Relaxed crystal structures

Hf7SiO16 (P1), relaxed in PBE0:
{"group": "P1", "cell": {"a": 7.307, "b": 7.37, "c": 10.13, "alpha": 84.39, "beta": 84.39, "gamma": 86.29}, "sites": [["Hf", "1a", 0, 0, 0], ["Hf", "1a", 0.0011, 0.023, 0.489], ["Hf", "1a", 0.1687, 0.2609, 0.2178], ["Hf", "1a", 0.19, 0.2352, 0.7388], ["Hf", "1a", 0.2022, 0.7297, 0.2296], ["Hf", "1a", 0.2292, 0.7097, 0.7057], ["Hf", "1a", 0.4609, 0.0566, 0.499], ["Hf", "1a", 0.4919, 0.4976, 0.9871], ["Hf", "1a", 0.6583, 0.7801, 0.2155], ["Hf", "1a", 0.6769, 0.7628, 0.728], ["Hf", "1a", 0.7004, 0.2381, 0.2248], ["Hf", "1a", 0.7158, 0.2256, 0.7225], ["Hf", "1a", 0.9452, 0.5392, 0.4894], ["Hf", "1a", 0.9745, 0.5512, 0.9826], ["Si", "1a", 0.4913, 0.0575, 0.9862], ["Si", "1a", 0.513, 0.5304, 0.4711], ["O", "1a", 0.037, 0.7957, 0.3964], ["O", "1a", 0.0614, 0.794, 0.8817], ["O", "1a", 0.1146, 0.4807, 0.3271], ["O", "1a", 0.1296, 0.9953, 0.1679], ["O", "1a", 0.1516, 0.4657, 0.828], ["O", "1a", 0.1892, 0.9852, 0.6319], ["O", "1a", 0.2346, 0.5277, 0.0877], ["O", "1a", 0.2477, 0.1102, 0.388], ["O", "1a", 0.2743, 0.0886, 0.9197], ["O", "1a", 0.3023, 0.5164, 0.5687], ["O", "1a", 0.4202, 0.6772, 0.3398], ["O", "1a", 0.4321, 0.6699, 0.8286], ["O", "1a", 0.4332, 0.215, 0.1203], ["O", "1a", 0.4514, 0.8435, 0.0865], ["O", "1a", 0.452, 0.1931, 0.6629], ["O", "1a", 0.4864, 0.7935, 0.5867], ["O", "1a", 0.5383, 0.3257, 0.4025], ["O", "1a", 0.5601, 0.2717, 0.898], ["O", "1a", 0.625, 0.9644, 0.8527], ["O", "1a", 0.6268, 0.9914, 0.3333], ["O", "1a", 0.6493, 0.5068, 0.1399], ["O", "1a", 0.6646, 0.4791, 0.6087], ["O", "1a", 0.7228, 0.0341, 0.0825], ["O", "1a", 0.723, 0.6124, 0.3885], ["O", "1a", 0.7489, 0.0162, 0.5989], ["O", "1a", 0.7516, 0.5729, 0.8819], ["O", "1a", 0.9099, 0.2037, 0.3428], ["O", "1a", 0.9292, 0.7367, 0.1273], ["O", "1a", 0.9365, 0.1654, 0.8374], ["O", "1a", 0.9499, 0.7021, 0.6424], ["O", "1a", 0.9561, 0.2955, 0.0898], ["O", "1a", 0.9847, 0.2885, 0.5982]]}

Li2SiO3 (Cmc21), relaxed in PBE0:
{"group": "Cmc2_1", "cell": {"a": 9.361, "b": 5.375, "c": 4.673}, "sites": [["Li", "8b", 0.175, 0.1545, 0], ["Si", "4a", 0, 0.3287, 0.4928], ["O", "4a", 0, 0.3858, 0.8457], ["O", "8b", 0.1449, 0.1906, 0.4106]]}

Sc2Si2O7 (C2/m), relaxed in PBE0:
{"group": "C2/m", "cell": {"a": 6.494, "b": 8.511, "c": 4.687, "beta": 102.8}, "sites": [["Sc", "4g", 0, 0.3102, 0], ["Si", "4i", 0.2241, 0, 0.4071], ["O", "2c", 0, 0, 0.5], ["O", "4i", 0.3942, 0, 0.7199], ["O", "8j", 0.2353, 0.1572, 0.2121]]}

Bi2SiO5 (Cmc21), relaxed in PBE0:
{"group": "Cmc2_1", "cell": {"a": 15.305, "b": 5.489, "c": 5.36}, "sites": [["Bi", "8b", 0.1659, 0.2162, 0], ["Si", "4a", 0, 0.3232, 0.4223], ["O", "4a", 0, 0.4808, 0.685], ["O", "8b", 0.0901, 0.1733, 0.4027], ["O", "8b", 0.2526, 0.4805, 0.2165]]}

Ba4Hf3O10 (I4/mmm), relaxed in PBE0:
{"group": "I4/mmm", "cell": {"a": 4.174, "c": 30.11}, "sites": [["Ba", "4e", 0, 0, 0.2963], ["Ba", "4e", 0, 0, 0.4312], ["Hf", "2a", 0, 0, 0], ["Hf", "4e", 0, 0, 0.1395], ["O", "4c", 0, 0.5, 0], ["O", "4e", 0, 0, 0.0693], ["O", "4e", 0, 0, 0.2084], ["O", "8g", 0, 0.5, 0.1387]]}
